Relaxed point defects in Bi3Te5Tl2 (R-3m)

Each is one defect in a periodic cell, named by the atoms that it adds and removes. Nearby atoms may have rearranged, and its site needn't be the most stable one. Unless it was free, the lattice is the bulk crystal's, which may come from another functional.

One interstitial H atom (Bi12HTe20Tl8), relaxed in r2SCAN with the lattice free:
41
Lattice="-4.6518 -8.0571 0 -4.6518 8.0571 0 0 -21.4855 -19.121" pbc="T T T"
Bi -4.65 -21.485 -19.111
Te -4.65 -24.195 -17.405
Te -6.997 -20.129 -17.405
Te -2.302 -20.129 -17.405
Te -4.65 -16.113 -17.423
Tl -4.65 -18.774 -15.298
Tl -6.954 -14.783 -15.298
Tl -2.345 -14.783 -15.298
Tl -4.65 -10.742 -15.249
Te -4.65 -21.485 -13.114
Te -6.956 -17.445 -13.112
Te -2.343 -17.445 -13.112
Te -4.65 -13.45 -13.112
Bi -6.984 -12.09 -11.509
Bi -2.315 -12.09 -11.509
Bi -4.65 -8.046 -11.509
Bi -4.65 -16.113 -11.376
Te -4.65 -18.826 -9.667
Te -6.999 -14.757 -9.667
Te -2.301 -14.757 -9.667
Te -4.65 -10.742 -9.695
Bi -4.65 -13.436 -7.871
Bi -6.983 -9.395 -7.871
Bi -2.317 -9.395 -7.871
Bi -4.65 -5.37 -6.894
Te -4.65 0.001 -6.205
Te -4.65 -8.35 -6.133
Te -7.23 -3.881 -6.133
Te -2.069 -3.881 -6.133
H -4.65 -5.37 -5.049
Tl -6.967 -6.709 -3.902
Tl -2.332 -6.709 -3.902
Tl -4.65 -2.694 -3.901
Tl -4.65 -10.742 -3.653
Te -4.65 -5.37 -1.721
Te -6.928 -1.315 -1.733
Te -2.371 -1.315 -1.733
Te -4.65 2.632 -1.733
Bi -4.65 -8.037 -0.002
Bi -6.959 -4.037 -0.002
Bi -2.341 -4.037 -0.002
